Relaxed structures from a DFT study of interstitial O near the interface of amorphous SiO2 on amorphous InGaZnO4 (model 2)

They can include metastable forms and reference structures, such as a clean host or a free molecule. Learned potentials proposed many of the starting structures, and made any amorphous part.

A periodic cell (Ga20In20O151Si35Zn20, charge +1, net moment 1 μB), relaxed in r2SCAN:
246
Lattice="11 0 0 0 11 0 0 0 26.7144" pbc="T T T"
O 1.277 6.949 0.044
O 6.892 1.256 0.116
In 0.061 9.157 0.104
Zn 8.903 0.994 0.221
O 3.617 9.056 0.184
Zn 10.594 3.299 0.508
O 7.162 3.769 0.555
O 6.712 6.78 0.711
O 6.771 9.368 0.905
Zn 5.764 10.991 0.914
O 9.634 10.419 1.056
Ga 2.557 10.538 1.133
Zn 2.765 7.605 1.323
Zn 0.16 6.014 1.57
O 9.395 2.304 1.678
Zn 2.237 2.592 1.667
O 4.007 6.216 1.697
O 10.05 7.816 1.706
O 1.478 9.152 1.741
O 4.189 0.051 1.863
O 0.82 4.078 1.866
O 9.124 5.38 1.939
O 1.542 0.86 2.092
Zn 10.497 0.786 2.482
In 8.26 9.446 2.484
In 7.915 3.424 2.65
In 5.763 6.685 2.589
O 1.459 6.72 2.894
O 10.263 8.398 2.948
O 3.326 3.33 2.997
In 2.947 5.322 3.313
O 6.542 2.093 3.436
O 7.473 7.69 3.417
Ga 4.535 10.207 3.541
O 8.874 0.073 3.57
O 6.838 5.126 3.609
Ga 1.351 8.499 3.595
Ga 8.619 6.056 3.687
O 3.401 8.751 3.654
O 6.382 10.235 3.71
In 0.181 3.696 3.848
Zn 4.72 2.431 3.966
Zn 1.899 0.801 4.209
O 0.195 1.712 4.23
O 9.225 4.122 4.326
O 4.503 6.344 4.415
O 3.834 0.641 4.475
Ga 7.281 0.785 4.539
O 0.864 10.053 4.58
O 9.904 6.824 4.704
O 1.585 4.707 5.111
Zn 10.061 0.188 5.173
Zn 6.884 8.676 5.17
Ga 5.791 5.187 5.299
Ga 3.639 7.808 5.401
O 4.554 3.74 5.502
O 1.696 7.799 5.484
O 8.628 1.447 5.712
O 4.989 9.099 5.85
O 6.613 6.791 6.147
O 8.319 9.627 6.064
O 6.169 1.004 6.237
Ga 2.8 3.666 6.161
In 0.221 6.374 6.237
O 2.42 1.843 6.317
In 9.077 3.339 6.432
O 7.06 4.273 6.384
Ga 1.063 9.524 6.431
In 4.247 0.176 6.521
O 10.995 0.036 6.912
O 3.878 6.791 6.985
O 9.533 5.333 7.191
O 2.682 9.894 7.223
Zn 7.893 0.471 7.342
Zn 6.205 2.743 7.291
Ga 7.727 5.862 7.327
Ga 0.911 1.533 7.416
O 10.952 3.098 7.402
Zn 5.486 7.812 7.45
O 10.868 8.375 7.458
Ga 9.039 8.887 7.56
O 2.846 4.183 7.905
O 8.059 2.351 8.149
O 1.056 6.122 8.229
Ga 2.966 6.031 8.365
O 8.201 7.457 8.357
O 4.401 0.665 8.583
Zn 0.075 4.488 8.785
O 8.372 10.174 8.768
Zn 3.34 2.553 8.869
O 5.402 3.1 8.996
O 5.406 8.813 9.001
O 1.673 1.466 9.089
O 7.187 5.284 9.056
Ga 0.648 7.872 9.246
In 3.513 9.76 9.161
O 2.563 7.793 9.542
Ga 8.591 2.737 9.846
O 4.196 5.831 9.777
Ga 8.716 6.201 9.811
Ga 5.652 4.686 9.911
O 0.495 9.626 10.032
Zn 9.81 10.6 10.04
O 9.956 1.536 10.155
O 9.478 4.414 10.184
O 10.319 7.108 10.242
In 7.01 8.954 10.284
In 5.266 1.372 10.431
Ga 0.688 2.001 10.521
O 3.685 2.678 10.84
O 1.024 3.842 10.787
O 7.338 2.168 11.108
Ga 3.699 7.111 11.124
O 3.479 10.626 11.052
O 7.87 7.139 11.172
O 6.08 10.643 11.289
O 8.707 9.751 11.513
Ga 2.716 3.938 11.649
O 5.899 4.762 11.741
In 1.562 10.137 11.745
O 5.308 7.897 11.837
Zn 10.555 4.686 11.934
O 0.907 1.126 12.102
O 2.985 5.703 12.214
In 9.647 7.965 12.25
O 2.708 8.286 12.271
In 7.602 0.399 12.451
Zn 6.908 3.409 12.674
In 4.393 9.667 12.741
O 10.774 6.319 12.85
In 6.682 6.432 12.765
Zn 1.462 7.062 13.158
O 0.303 9.077 13.291
O 2.556 3.441 13.416
O 6.167 1.854 13.48
O 8.069 4.75 13.53
O 10.327 3.474 13.601
O 8.986 0.718 13.839
O 8.158 7.588 13.829
O 2.444 10.501 13.795
In 0.933 2.111 13.901
O 5.62 10.485 14.165
In 3.46 5.084 14.252
O 5.269 6.234 14.397
Si 1.14 9.863 14.481
Si 9.161 4.104 14.573
Si 5.607 0.997 14.749
O 0.171 0.079 14.992
O 2.166 6.512 15.056
Si 9.528 10.981 15.136
O 4.147 1.529 15.223
O 8.979 9.489 15.337
O 8.288 3.025 15.415
Si 8.165 8.108 15.361
O 4.022 8.244 15.619
O 1.633 2.472 15.741
Si 5.294 7.242 15.704
O 9.843 5.011 15.754
O 6.598 8.152 15.8
O 1.433 8.921 15.752
O 6.595 1.145 16.039
Si 2.515 7.766 16.041
Si 3.16 2.405 16.137
O 3.868 3.98 16.145
O 9.191 0.786 16.486
Si 7.984 1.852 16.478
O 8.858 7.231 16.51
O 5.087 6.217 16.945
Si 9.389 5.829 17.082
Si 4.65 4.737 17.411
O 2.531 7.481 17.617
O 3.176 1.926 17.669
O 5.918 3.875 17.825
O 8.23 5.063 17.915
O 7.981 2.411 17.99
O 10.551 6.155 18.163
O 0.759 0.747 18.434
Si 7.393 3.815 18.496
O 3.645 4.809 18.649
Si 2.038 1.737 18.793
Si 2.573 7.889 19.18
O 1.414 3.15 19.268
O 9.892 9.731 19.301
O 2.972 9.433 19.427
Si 10.87 0.02 19.593
Si 10.861 6.513 19.718
O 1.138 7.494 19.786
O 2.916 1.049 19.978
O 3.659 7.028 19.995
O 7.337 3.811 20.105
Si 3.8 5.436 20.142
O 9.917 1.089 20.381
O 0.124 5.109 20.504
O 9.708 7.381 20.476
Si 2.578 10.568 20.523
Si 9.322 8.944 20.646
Si 1.27 3.967 20.654
O 5.251 5.219 20.746
O 0.98 10.5 20.67
O 2.656 4.727 21.029
O 7.736 8.985 21.038
Si 6.496 4.415 21.346
Si 9.405 0.545 21.828
O 0.998 2.855 21.801
O 9.851 9.937 21.884
O 7.788 0.47 21.987
O 3.249 10.389 21.955
O 7.407 5.451 22.16
O 5.891 3.236 22.274
Si 7.289 9.934 22.305
O 5.702 9.777 22.409
O 10.044 1.495 22.963
Si 4.426 10.533 23.024
Si 0.474 2.227 23.176
O 4.875 1.046 23.353
O 9.635 4.902 23.404
O 8.884 7.321 23.416
Si 8.279 5.809 23.46
Si 5.303 2.573 23.6
O 7.9 9.639 23.8
O 1.395 1.152 23.997
O 3.936 3.287 24.179
O 0.494 3.417 24.27
O 0.941 5.959 24.362
Si 8.929 8.564 24.448
O 3.902 9.847 24.387
Si 10.785 4.833 24.507
O 6.431 2.731 24.768
O 7.471 5.535 24.807
O 3.18 7.313 24.943
O 10.374 9.068 24.909
O 5.63 8.242 25.441
Si 4.045 8.614 25.408
Si 2.06 6.279 25.488
Si 1.179 1.182 25.613
Si 3.436 3.417 25.704
O 8.257 8.046 25.879
O 2.776 4.867 25.952
O 10.713 1.642 26.133
O 10.197 4.843 26.053
O 2.302 2.304 26.235
O 1.565 10.74 26.241
Si 6.297 2.728 26.383
Si 6.781 8.139 26.549
O 4.696 3.003 26.678
In 8.22 5.5 26.69

A periodic cell (Ga20In20O151Si35Zn20, charge +1, net moment 1 μB), relaxed in r2SCAN:
246
Lattice="11 0 0 0 11 0 0 0 26.7144" pbc="T T T"
O 6.891 1.281 0.017
In 8.267 5.563 -0.003
O 3.566 9.089 0.11
In 10.995 9.181 0.057
Zn 8.881 1.009 0.187
Zn 10.515 3.327 0.528
O 7.142 3.811 0.466
O 6.811 6.888 0.772
Zn 5.733 0.095 0.87
O 6.732 9.452 0.923
O 10.094 7.491 1.107
O 9.624 10.454 1.059
Ga 2.513 10.558 1.098
Zn 2.834 7.646 1.273
Zn 0.435 6.023 1.353
O 9.312 2.314 1.658
Zn 2.186 2.647 1.682
O 4.024 6.24 1.711
O 1.445 9.16 1.731
O 4.165 0.039 1.829
O 0.774 4.125 1.865
O 8.952 5.221 1.994
O 1.528 0.891 2.066
Zn 10.47 0.867 2.459
O 9.843 7.976 2.48
In 8.231 9.501 2.457
In 7.79 3.458 2.621
In 5.795 6.604 2.611
O 1.494 6.773 2.874
O 3.324 3.366 2.986
In 2.964 5.356 3.346
Ga 8.91 6.491 3.325
O 6.498 1.994 3.37
O 7.459 7.682 3.518
Ga 4.54 10.247 3.507
O 8.89 0.063 3.606
O 6.606 4.962 3.589
Ga 1.483 8.548 3.567
O 3.426 8.782 3.686
O 6.376 10.199 3.75
Zn 4.723 2.466 3.944
In 0.091 3.898 3.882
Zn 1.894 0.86 4.158
O 0.231 1.833 4.184
O 9.094 3.596 4.44
O 3.817 0.656 4.461
Ga 7.274 0.775 4.538
O 10.173 5.881 4.492
O 4.481 6.363 4.467
O 0.852 10.049 4.541
Zn 10.136 0.327 5.133
O 1.644 4.707 5.163
Zn 6.816 8.678 5.227
Ga 5.803 5.151 5.296
Ga 3.635 7.805 5.446
O 1.668 7.793 5.478
O 4.575 3.688 5.556
O 8.613 1.426 5.748
O 4.962 9.095 5.924
O 8.289 9.573 6.107
O 6.165 0.975 6.242
Ga 2.821 3.643 6.194
O 6.583 6.767 6.189
In 0.276 6.295 6.266
O 2.432 1.822 6.362
O 7.059 4.253 6.436
Ga 1.036 9.514 6.407
In 4.214 0.173 6.512
In 9.058 3.312 6.591
O 10.992 0.041 6.884
O 3.839 6.799 7.031
O 9.528 5.351 7.228
O 2.643 9.889 7.227
Zn 7.861 0.407 7.343
Zn 6.16 2.72 7.285
Ga 7.707 5.846 7.353
O 10.847 8.339 7.436
Ga 0.923 1.51 7.451
O 10.955 3.077 7.488
Zn 5.473 7.774 7.498
Ga 9.023 8.858 7.607
O 2.84 4.158 7.948
O 8.027 2.28 8.2
O 1.062 6.1 8.267
Ga 2.97 6.004 8.406
O 8.171 7.44 8.404
O 4.403 0.641 8.582
O 8.362 10.156 8.799
Zn 3.34 2.518 8.89
Zn 0.131 4.458 8.878
O 5.4 3.075 9.015
O 5.392 8.783 9.043
O 1.679 1.418 9.123
O 7.201 5.239 9.088
In 3.505 9.742 9.154
Ga 0.648 7.851 9.255
O 2.559 7.777 9.571
O 4.215 5.819 9.8
Ga 8.723 6.166 9.828
Ga 8.589 2.702 9.888
Ga 5.659 4.656 9.937
O 0.48 9.602 10.038
Zn 9.793 10.579 10.077
O 9.96 1.51 10.184
O 9.481 4.378 10.222
O 10.321 7.083 10.25
In 6.997 8.916 10.321
In 5.271 1.344 10.435
Ga 0.693 1.972 10.546
O 1.032 3.82 10.799
O 3.685 2.646 10.86
O 7.333 2.139 11.138
Ga 3.714 7.103 11.142
O 3.479 10.601 11.053
O 7.882 7.105 11.194
O 6.074 10.622 11.312
O 8.695 9.724 11.542
Ga 2.73 3.92 11.662
In 1.567 10.114 11.745
O 5.895 4.737 11.768
O 5.324 7.884 11.861
Zn 10.551 4.659 11.966
O 0.917 1.103 12.125
O 2.994 5.688 12.222
In 9.655 7.942 12.263
O 2.722 8.271 12.293
In 7.586 0.368 12.492
Zn 6.919 3.39 12.694
In 6.696 6.408 12.784
In 4.398 9.661 12.757
O 10.789 6.301 12.859
Zn 1.475 7.042 13.169
O 0.31 9.069 13.292
O 2.57 3.428 13.429
O 6.174 1.849 13.512
O 8.094 4.732 13.53
O 10.346 3.451 13.622
O 8.995 0.723 13.847
O 8.172 7.572 13.843
O 2.455 10.492 13.801
In 0.957 2.091 13.922
O 5.644 10.478 14.176
In 3.48 5.073 14.258
O 5.287 6.223 14.409
Si 1.148 9.854 14.482
Si 9.178 4.092 14.585
Si 5.621 0.987 14.776
O 0.182 0.072 14.998
O 2.183 6.499 15.063
Si 9.538 10.984 15.144
O 4.158 1.509 15.248
O 8.981 9.496 15.334
O 8.297 3.025 15.434
Si 8.18 8.108 15.368
O 4.037 8.24 15.607
O 9.863 5.014 15.75
Si 5.311 7.24 15.708
O 1.441 8.907 15.749
O 1.656 2.469 15.759
O 6.614 8.149 15.809
Si 2.532 7.761 16.038
O 6.61 1.136 16.064
O 3.899 3.978 16.146
Si 3.183 2.407 16.152
O 9.209 0.789 16.497
Si 7.998 1.852 16.498
O 8.889 7.242 16.515
O 5.106 6.222 16.952
Si 9.412 5.834 17.078
Si 4.667 4.743 17.42
O 2.558 7.488 17.614
O 3.208 1.956 17.691
O 5.931 3.882 17.849
O 8.242 5.071 17.894
O 7.995 2.419 18.007
O 10.575 6.149 18.157
O 0.783 0.779 18.4
Si 7.414 3.831 18.502
O 3.649 4.833 18.645
Si 2.05 1.768 18.795
Si 2.583 7.916 19.172
O 9.895 9.761 19.237
O 1.424 3.18 19.267
O 2.987 9.46 19.408
Si 10.875 0.046 19.541
Si 10.876 6.54 19.706
O 1.138 7.538 19.764
O 2.909 1.074 19.988
O 3.653 7.054 20.003
O 7.386 3.863 20.111
Si 3.817 5.464 20.136
O 9.928 1.128 20.318
O 9.71 7.412 20.438
O 0.157 5.151 20.512
Si 2.566 10.584 20.506
Si 9.318 8.977 20.583
O 0.969 10.506 20.624
Si 1.29 3.997 20.656
O 5.289 5.279 20.701
O 7.727 9.017 20.945
O 2.69 4.737 21.032
Si 6.511 4.462 21.332
Si 9.382 0.587 21.753
O 0.998 2.887 21.797
O 9.827 9.98 21.819
O 7.761 0.514 21.86
O 3.206 10.397 21.951
O 5.857 3.269 22.202
O 7.396 5.476 22.197
Si 7.264 9.978 22.195
O 5.678 9.786 22.281
O 10.004 1.536 22.902
Si 4.436 10.546 22.959
Si 0.436 2.253 23.155
O 4.922 1.049 23.261
O 9.644 4.998 23.424
O 8.848 7.409 23.381
Si 5.298 2.582 23.525
Si 8.279 5.888 23.476
O 7.859 9.728 23.701
O 1.339 1.17 23.981
O 3.908 3.236 24.113
O 0.443 3.434 24.258
O 1.004 5.958 24.305
Si 8.891 8.678 24.386
O 3.96 9.891 24.351
Si 10.808 4.881 24.504
O 6.432 2.783 24.68
O 7.498 5.633 24.842
O 3.268 7.329 24.798
O 10.337 9.191 24.835
Si 2.178 6.284 25.373
Si 4.059 8.643 25.354
O 5.628 8.259 25.471
Si 1.137 1.214 25.598
Si 3.439 3.388 25.647
O 8.218 8.216 25.822
O 2.864 4.875 25.867
O 10.679 1.683 26.13
O 10.257 4.915 26.069
O 2.271 2.333 26.209
O 1.518 10.768 26.222
Si 6.306 2.761 26.294
O 4.698 2.96 26.608
Si 6.79 8.223 26.563
O 1.467 6.976 26.653

A periodic cell (Ga20In20O151Si35Zn20), relaxed in r2SCAN:
246
Lattice="11 0 0 0 11 0 0 0 26.7144" pbc="T T T"
O 6.898 1.293 0.005
In 8.279 5.573 0.036
O 3.559 9.092 0.109
In 10.995 9.198 0.058
Zn 8.89 1.023 0.189
Zn 10.533 3.338 0.544
O 7.156 3.822 0.484
O 6.806 6.903 0.758
Zn 5.755 0.139 0.913
O 6.716 9.467 0.93
O 9.614 10.458 1.038
O 10.089 7.485 1.06
Ga 2.515 10.566 1.098
Zn 2.845 7.649 1.29
Zn 0.439 6.039 1.377
O 9.32 2.321 1.642
Zn 2.163 2.659 1.734
O 4.029 6.229 1.707
O 1.442 9.177 1.73
O 4.168 0.042 1.833
O 0.774 4.144 1.896
O 8.953 5.248 2.019
O 1.522 0.897 2.05
O 9.826 7.989 2.423
Zn 10.461 0.896 2.484
In 8.227 9.496 2.454
In 5.805 6.567 2.601
In 7.834 3.452 2.703
O 1.537 6.802 2.854
O 3.356 3.367 2.983
O 6.515 1.945 3.374
In 2.96 5.347 3.35
Ga 8.962 6.51 3.362
O 7.457 7.643 3.51
Ga 4.55 10.251 3.512
O 8.906 0.059 3.584
O 6.489 4.88 3.567
Ga 1.5 8.556 3.571
O 3.441 8.787 3.683
O 6.385 10.177 3.765
Zn 4.758 2.473 3.941
In 0.013 3.927 3.92
Zn 1.899 0.862 4.151
O 0.252 1.831 4.202
O 9.067 3.64 4.398
O 3.816 0.656 4.463
O 10.294 6.065 4.486
O 4.468 6.359 4.481
O 0.86 10.046 4.547
Ga 7.296 0.743 4.56
Zn 10.148 0.294 5.136
O 1.647 4.696 5.159
Zn 6.816 8.624 5.217
Ga 5.784 5.131 5.297
O 1.705 7.811 5.49
Ga 3.65 7.799 5.455
O 4.567 3.663 5.575
O 8.602 1.267 5.824
O 4.974 9.079 5.942
O 8.351 9.434 6.027
Ga 2.809 3.625 6.186
O 6.576 6.729 6.206
O 6.136 0.97 6.274
In 0.294 6.326 6.263
O 2.446 1.804 6.402
In 9.025 3.242 6.445
O 7.041 4.232 6.436
Ga 1.056 9.506 6.413
In 4.2 0.18 6.518
O 0.008 0.009 6.904
O 3.833 6.799 7.061
O 9.539 5.303 7.234
O 2.656 9.884 7.246
Zn 6.137 2.719 7.296
Zn 7.822 0.417 7.403
O 10.908 3.032 7.436
Ga 7.715 5.796 7.354
Ga 0.911 1.497 7.453
Zn 5.482 7.755 7.505
O 10.87 8.329 7.46
Ga 9.03 8.822 7.568
O 2.835 4.142 7.942
O 8.011 2.314 8.191
O 1.053 6.092 8.277
Ga 2.957 5.971 8.408
O 8.187 7.412 8.399
O 4.391 0.633 8.608
Zn 10.961 4.492 8.725
O 8.36 10.123 8.774
Zn 3.315 2.511 8.899
O 5.381 3.073 9.033
O 1.645 1.429 9.142
O 7.18 5.243 9.109
O 5.396 8.763 9.057
In 3.514 9.729 9.162
Ga 0.646 7.847 9.262
O 2.552 7.78 9.597
O 4.18 5.798 9.826
Ga 8.706 6.184 9.834
Ga 8.572 2.731 9.862
Ga 5.639 4.654 9.949
Zn 9.808 10.588 10.027
O 0.48 9.603 10.051
O 9.926 1.52 10.206
O 9.475 4.399 10.212
O 10.316 7.091 10.271
In 7.013 8.938 10.306
In 5.253 1.344 10.444
Ga 0.659 2.002 10.556
O 3.672 2.644 10.879
O 1.023 3.82 10.863
O 7.327 2.17 11.136
Ga 3.689 7.108 11.149
O 3.486 10.598 11.066
O 7.872 7.13 11.202
O 6.089 10.631 11.323
O 8.713 9.748 11.523
Ga 2.721 3.921 11.68
In 1.565 10.132 11.748
O 5.875 4.75 11.787
Zn 10.568 4.692 11.947
O 5.301 7.881 11.876
O 0.896 1.11 12.131
O 2.97 5.697 12.242
In 9.653 7.964 12.259
O 2.706 8.282 12.315
In 7.634 0.41 12.444
Zn 6.903 3.401 12.701
In 6.685 6.426 12.784
In 4.399 9.663 12.763
O 10.767 6.317 12.887
Zn 1.46 7.053 13.177
O 0.296 9.089 13.305
O 6.192 1.834 13.509
O 2.595 3.43 13.455
O 8.078 4.746 13.545
O 10.34 3.466 13.625
O 8.16 7.598 13.846
O 2.444 10.514 13.811
O 8.989 0.731 13.862
In 0.957 2.111 13.918
O 5.607 10.47 14.211
In 3.483 5.096 14.259
O 5.29 6.238 14.427
Si 1.141 9.87 14.489
Si 9.173 4.104 14.585
Si 5.621 0.986 14.774
O 0.177 0.084 15.019
O 2.179 6.509 15.08
O 4.167 1.541 15.242
Si 9.535 10.996 15.157
O 8.293 3.04 15.443
Si 8.174 8.123 15.373
O 8.979 9.508 15.358
O 4.034 8.252 15.625
Si 5.309 7.256 15.723
O 1.651 2.478 15.764
O 9.862 5.021 15.756
O 6.612 8.165 15.83
O 1.439 8.922 15.757
Si 2.526 7.774 16.047
O 6.606 1.145 16.069
Si 3.183 2.427 16.144
O 3.895 4.001 16.155
O 9.204 0.803 16.509
Si 7.991 1.864 16.502
O 8.883 7.248 16.515
O 5.105 6.24 16.971
Si 9.413 5.844 17.078
Si 4.664 4.759 17.428
O 2.551 7.503 17.625
O 3.214 1.97 17.683
O 5.93 3.901 17.858
O 8.248 5.082 17.906
O 7.985 2.431 18.013
O 10.579 6.166 18.155
O 0.789 0.788 18.394
Si 7.413 3.845 18.511
O 3.648 4.843 18.655
Si 2.055 1.78 18.785
Si 2.584 7.926 19.183
O 9.907 9.767 19.231
O 1.427 3.192 19.259
O 2.993 9.469 19.42
Si 10.882 0.057 19.536
Si 10.877 6.55 19.707
O 1.141 7.546 19.777
O 2.917 1.088 19.976
O 3.655 7.062 20.012
O 7.387 3.881 20.119
Si 3.817 5.471 20.147
O 9.931 1.138 20.305
O 9.71 7.422 20.434
O 0.153 5.155 20.505
Si 2.574 10.604 20.509
Si 9.321 8.989 20.578
O 0.976 10.525 20.622
Si 1.288 4.001 20.653
O 5.286 5.283 20.716
O 7.729 9.032 20.933
O 2.683 4.746 21.036
Si 6.512 4.469 21.348
Si 9.383 0.601 21.743
O 7.761 0.528 21.835
O 0.996 2.883 21.783
O 9.832 9.995 21.807
O 3.217 10.433 21.952
O 5.862 3.266 22.204
O 7.389 5.481 22.221
Si 7.266 9.994 22.186
O 5.679 9.796 22.272
O 10.001 1.549 22.89
Si 4.445 10.557 22.968
Si 0.437 2.261 23.152
O 4.953 1.051 23.282
O 9.652 5.029 23.422
O 8.826 7.434 23.376
Si 5.314 2.59 23.542
Si 8.28 5.907 23.495
O 7.87 9.759 23.686
O 1.34 1.179 23.972
O 3.918 3.237 24.115
O 0.446 3.451 24.236
O 1.011 5.967 24.308
O 3.953 9.891 24.344
Si 8.889 8.7 24.387
Si 10.812 4.894 24.51
O 6.45 2.812 24.686
O 3.272 7.333 24.794
O 10.344 9.194 24.823
O 7.52 5.653 24.868
Si 2.184 6.29 25.381
Si 4.055 8.649 25.358
O 5.627 8.277 25.463
Si 1.146 1.224 25.597
Si 3.449 3.391 25.653
O 8.206 8.263 25.818
O 2.877 4.88 25.859
O 10.69 1.702 26.114
O 10.262 4.914 26.068
O 2.281 2.338 26.197
O 1.527 10.775 26.21
Si 6.325 2.783 26.307
O 4.712 2.97 26.607
Si 6.782 8.245 26.565
O 1.478 6.975 26.66

A periodic cell (Ga20In20O151Si35Zn20), relaxed in r2SCAN:
246
Lattice="11 0 0 0 11 0 0 0 26.7144" pbc="T T T"
O 1.352 7.037 0.036
In 10.935 9.245 0.057
O 6.972 1.382 0.205
O 3.522 9.127 0.153
Zn 9.001 1.255 0.283
O 7.226 3.883 0.52
Zn 10.826 3.55 0.668
O 6.731 6.858 0.717
O 6.857 9.437 0.937
Zn 5.936 0.105 1.108
Ga 2.533 10.547 1.137
O 9.715 10.652 1.054
Zn 2.802 7.672 1.315
O 9.786 7.922 1.257
O 4.024 6.277 1.67
Zn 0.165 6.705 1.68
O 4.223 0.07 1.832
Zn 2.594 2.466 1.842
O 9.507 2.466 1.824
O 1.434 9.18 1.815
O 1.305 3.952 1.99
O 10.206 5.076 2.05
O 8.783 5.434 2.085
O 1.65 0.862 2.186
In 8.545 9.228 2.333
Zn 10.557 0.816 2.489
In 5.766 6.661 2.614
In 7.849 3.435 2.679
O 3.8 3.392 2.935
O 1.543 6.845 2.996
In 2.89 5.23 3.147
O 6.606 1.975 3.406
O 7.463 7.675 3.474
Ga 4.534 10.284 3.513
O 8.939 10.824 3.6
In 0.082 3.733 3.711
O 6.766 5.099 3.7
Ga 1.589 8.598 3.673
O 3.507 8.774 3.7
O 6.343 10.207 3.756
Ga 8.521 6.071 3.979
O 0.156 1.741 4.227
Zn 4.859 2.395 4.151
Zn 1.891 0.875 4.327
O 9.16 4.162 4.415
O 4.439 6.28 4.419
O 3.841 0.652 4.533
Ga 7.363 0.651 4.484
O 0.911 10.057 4.633
O 9.934 6.937 4.682
O 1.552 4.672 5.066
Zn 6.858 8.7 5.134
Zn 10.112 0.185 5.162
Ga 5.71 5.171 5.363
Ga 3.694 7.722 5.452
O 1.777 7.821 5.575
O 8.633 1.395 5.668
O 4.554 3.673 5.673
O 4.996 9.03 5.963
O 6.637 6.759 6.146
O 8.224 9.629 6.149
O 6.165 0.991 6.236
Ga 2.732 3.655 6.155
In 0.227 6.367 6.165
O 2.335 1.832 6.289
In 9.046 3.292 6.422
O 7.039 4.251 6.42
In 4.3 0.084 6.544
Ga 1.072 9.509 6.483
O 10.971 0.008 6.939
O 3.962 6.679 7.03
O 9.534 5.308 7.21
Zn 7.862 0.425 7.316
Zn 6.147 2.72 7.281
Ga 7.721 5.817 7.349
O 2.667 9.925 7.289
Ga 0.882 1.51 7.442
O 10.881 3.041 7.45
Zn 5.541 7.768 7.499
O 10.851 8.365 7.478
Ga 9.025 8.864 7.58
O 2.767 4.134 7.922
O 8.033 2.298 8.144
O 1.051 6.125 8.196
Ga 2.954 5.974 8.372
O 8.186 7.431 8.378
O 4.416 0.638 8.603
Zn 10.988 4.528 8.7
O 8.367 10.148 8.809
Zn 3.332 2.526 8.876
O 5.388 3.082 9.014
O 1.665 1.441 9.108
O 7.166 5.271 9.089
O 5.4 8.759 9.059
Ga 0.643 7.843 9.241
In 3.521 9.735 9.191
O 2.56 7.766 9.555
Ga 8.589 2.717 9.824
O 4.146 5.768 9.819
Ga 8.703 6.188 9.827
Ga 5.633 4.662 9.932
Zn 9.826 10.59 10.037
O 0.493 9.594 10.053
O 9.948 1.524 10.185
O 9.47 4.399 10.181
O 10.321 7.077 10.254
In 7.037 8.963 10.285
In 5.266 1.356 10.44
Ga 0.682 2.008 10.529
O 1.028 3.829 10.838
O 3.676 2.651 10.858
O 7.339 2.167 11.109
Ga 3.68 7.096 11.134
O 3.483 10.614 11.075
O 7.869 7.14 11.189
O 6.09 10.63 11.312
O 8.727 9.749 11.537
Ga 2.726 3.928 11.664
O 5.881 4.75 11.765
In 1.56 10.13 11.755
Zn 10.564 4.692 11.92
O 5.285 7.869 11.87
O 0.902 1.115 12.108
O 2.964 5.7 12.241
In 9.648 7.957 12.259
O 2.694 8.28 12.284
In 7.631 0.409 12.437
Zn 6.908 3.399 12.677
In 6.673 6.427 12.772
In 4.396 9.651 12.754
O 10.763 6.311 12.872
Zn 1.451 7.059 13.174
O 0.298 9.069 13.315
O 2.587 3.427 13.437
O 6.173 1.836 13.481
O 8.067 4.748 13.53
O 10.331 3.475 13.606
O 8.149 7.587 13.84
O 2.44 10.498 13.81
O 8.989 0.734 13.85
In 0.941 2.116 13.893
O 5.599 10.471 14.195
In 3.46 5.093 14.259
O 5.274 6.231 14.421
Si 1.137 9.862 14.495
Si 9.164 4.107 14.569
Si 5.605 0.989 14.752
O 0.169 0.077 15.007
O 2.163 6.514 15.082
Si 9.527 10.988 15.143
O 4.151 1.537 15.23
O 8.964 9.502 15.338
O 8.288 3.031 15.417
Si 8.16 8.115 15.366
O 4.022 8.245 15.634
O 1.628 2.474 15.741
Si 5.294 7.244 15.721
O 9.842 5.018 15.751
O 6.598 8.153 15.823
O 1.433 8.926 15.772
O 6.595 1.146 16.042
Si 3.157 2.416 16.131
O 3.866 3.99 16.147
Si 2.515 7.772 16.06
O 9.19 0.793 16.494
Si 7.982 1.857 16.476
O 8.869 7.245 16.512
O 5.083 6.224 16.966
Si 9.388 5.837 17.077
Si 4.638 4.742 17.42
O 2.537 7.501 17.639
O 3.167 1.95 17.668
O 5.905 3.879 17.837
O 8.217 5.074 17.896
O 7.975 2.421 17.986
O 10.547 6.157 18.162
O 0.74 0.771 18.395
Si 7.388 3.825 18.49
O 3.62 4.817 18.645
Si 2.011 1.761 18.774
Si 2.567 7.9 19.206
O 9.854 9.766 19.248
O 1.381 3.172 19.252
Si 10.84 0.047 19.549
O 2.98 9.437 19.468
Si 10.843 6.533 19.717
O 1.121 7.511 19.791
O 2.879 1.068 19.959
O 3.64 7.021 20.019
O 7.349 3.826 20.096
Si 3.778 5.427 20.146
O 9.906 1.13 20.336
O 9.679 7.419 20.436
O 0.104 5.13 20.507
Si 2.539 10.595 20.523
Si 9.278 8.983 20.596
O 0.941 10.501 20.62
Si 1.237 3.971 20.652
O 5.234 5.192 20.727
O 7.684 9.038 20.948
O 2.632 4.718 21.028
Si 6.511 4.443 21.334
Si 9.365 0.592 21.777
O 0.964 2.844 21.779
O 9.798 9.981 21.829
O 7.742 0.53 21.874
O 3.162 10.479 21.981
O 7.414 5.528 22.086
Si 7.215 10.003 22.198
O 5.955 3.271 22.292
O 5.623 9.858 22.277
O 9.99 1.534 22.928
Si 4.39 10.601 22.997
Si 0.423 2.263 23.178
O 4.879 1.1 23.333
O 8.844 7.428 23.325
O 9.643 5.024 23.354
Si 8.272 5.905 23.396
Si 5.344 2.612 23.613
O 7.795 9.719 23.697
O 1.317 1.2 24.032
O 3.996 3.357 24.178
O 0.457 3.494 24.213
O 0.937 6.021 24.373
Si 8.851 8.675 24.361
O 3.894 9.903 24.358
Si 10.76 4.908 24.491
O 7.45 5.602 24.726
O 6.477 2.727 24.778
O 10.267 9.235 24.828
O 3.19 7.361 24.901
Si 4.003 8.682 25.397
Si 2.077 6.33 25.481
O 5.579 8.336 25.501
Si 1.184 1.288 25.662
Si 3.478 3.471 25.706
O 8.153 8.115 25.746
O 2.789 4.912 25.921
O 10.149 4.901 26.015
O 10.788 1.885 26.229
O 2.405 2.311 26.206
O 1.486 10.819 26.285
Si 6.35 2.814 26.394
In 8.241 5.649 26.602
Si 6.766 8.232 26.564
O 4.754 3.104 26.676
